Relaxed structures from a DFT study of the aqueous oxidation of the Ge-H bond of GeH(GeH3)2-H (a cluster model of germanium) by H2O2 with HCl; 3 further explicit waters, its parts already together, one-step oxidation

They can include metastable forms and fragments. Learned potentials proposed many of the starting structures.

The reactants' complex (1 Cl, 3 Ge, 17 H and 5 O atoms, singlet), relaxed in B3LYP-D4 in a continuum of water:
26
pbc="F F F"
Ge -1.15 -0.037 -2.54
Ge -2.359 1.13 -0.773
Ge -1.407 3.328 -0.331
H -3.837 1.287 -1.199
O 2.642 0.12 -0.441
O 1.601 0.934 0.12
Cl 1.97 -2.892 -0.406
O 0.424 -0.412 2.064
O 2.307 -2.054 2.611
O -0.834 -2.208 0.773
H 0.374 0.16 -2.385
H -1.436 -1.553 -2.519
H -1.556 0.52 -3.92
H -2.347 0.295 0.525
H -1.309 4.146 -1.636
H -2.276 4.121 0.669
H 0.009 3.197 0.262
H 2.293 -0.814 -0.387
H 1.005 1.108 -0.635
H 3.175 -1.652 2.776
H -0.191 -1.082 1.565
H 0.825 0.165 1.342
H 2.361 -2.428 1.697
H 1.203 -1.003 2.393
H -0.045 -2.526 0.268
H -1.443 -1.85 0.107

The products' complex (1 Cl, 3 Ge, 17 H and 5 O atoms, singlet), relaxed in B3LYP-D4 in a continuum of water:
26
pbc="F F F"
Ge -2.79 0.615 -0.86
Ge -1.856 0.046 1.322
Ge -0.845 1.833 2.64
H 0.554 -0.703 1.031
O 1.867 -0.038 1.02
O -0.393 -1.152 0.982
Cl 1.354 -0.471 -3.05
O 3.206 -1.623 -0.775
O 1.15 1.798 -0.874
O -0.472 -2.292 -1.323
H -3.277 -0.651 -1.584
H -3.978 1.565 -0.62
H -1.727 1.329 -1.711
H -2.769 -0.881 2.148
H -1.987 2.623 3.307
H 0.07 1.229 3.719
H -0.038 2.766 1.724
H 1.668 0.723 0.417
H -0.436 -1.633 0.079
H 4.13 -1.38 -0.939
H 2.712 -1.286 -1.56
H -0.046 -3.163 -1.306
H 1.163 1.144 -1.613
H 0.208 1.969 -0.717
H 0.095 -1.739 -1.92
H 2.437 -0.628 0.465
